Relaxed structures: CoBi3 with In on 2 of 24 Bi sites

The cell and atoms relaxed within their starting symmetry. The learned potential PET-MAD chose the sites of any additives.

The crystal (Bi22Co8In2), relaxed in r2SCAN:
{"group": "Cc", "cell": {"a": 8.173, "b": 17.59, "c": 12.433, "beta": 109.14}, "sites": [["Bi", "4a", 0.0426, 0.0677, 0.0839], ["Bi", "4a", 0.0536, 0.2779, 0.109], ["Bi", "4a", 0.0545, 0.2226, 0.6081], ["Bi", "4a", 0.1925, 0.4714, 0.8913], ["Bi", "4a", 0.1999, 0.0276, 0.3936], ["Bi", "4a", 0.2011, 0.3163, 0.4155], ["Bi", "4a", 0.2165, 0.1829, 0.9177], ["Bi", "4a", 0.3319, 0.0758, 0.6661], ["Bi", "4a", 0.3337, 0.4235, 0.1669], ["Bi", "4a", 0.4131, 0.3299, 0.8292], ["Bi", "4a", 0.4169, 0.1741, 0.3306], ["Co", "4a", 0.0071, 0.0788, 0.5153], ["Co", "4a", 0.009, 0.4206, 0.0179], ["Co", "4a", 0.2409, 0.1718, 0.4813], ["Co", "4a", 0.2412, 0.3278, 0.9832], ["In", "4a", 0.0456, 0.431, 0.5904]]}
